Relaxed surfaces of CuAl2SiBS7 (P31)

Miller indices refer to the conventional cell with roughly a = 7.1 Å, c = 17.4 Å. A slab's termination, or an adsorbate's site, needn't be the most stable one. Unless it was free, the lattice is the bulk crystal's, which may come from another functional.

A (0001) slab (6 Al, 3 B, 3 Cu, 21 S and 3 Si atoms), relaxed in r2SCAN with the first 17 atoms held:
36
Lattice="7.1093 0 0 -3.5547 6.1568 0 0 0 31.4249" pbc="T T F"
S 0.928 2.194 12.174
S -0.654 4.83 12.179
S 2.667 4.993 12.232
B 1.038 4.064 12.696
Cu 2.417 0.712 12.9
S 1.224 3.981 14.701
S 2.91 1.002 15.101
S 4.649 4.018 15.11
S -0.435 0.857 15.201
Al -0.566 3.086 15.809
Al 1.157 5.98 15.785
Si -2.192 5.919 15.962
S -0.301 3.175 18.009
S 1.19 5.864 18.004
S -2.103 5.97 18.061
B -0.484 5.024 18.525
Cu 5.284 1.737 18.729
Cu 1.128 4.122 8.283
S -0.752 3.023 8.823
S 4.677 0.047 9.211
S 2.934 3.078 9.199
S -2.619 6.052 9.298
Al 0.967 2.112 9.975
Al -0.687 4.964 9.984
Si 2.701 5.028 10.131
S -0.513 5.224 20.522
S 1.264 2.029 20.902
S 4.76 2.035 20.902
S 3.008 5.358 20.995
Al -2.232 4.189 21.621
Al 1.169 4.128 21.665
Si -0.505 1.297 21.763
B -0.58 3.355 23.821
S -2.157 4.258 23.813
S 0.988 4.269 23.85
S -0.603 1.463 23.851
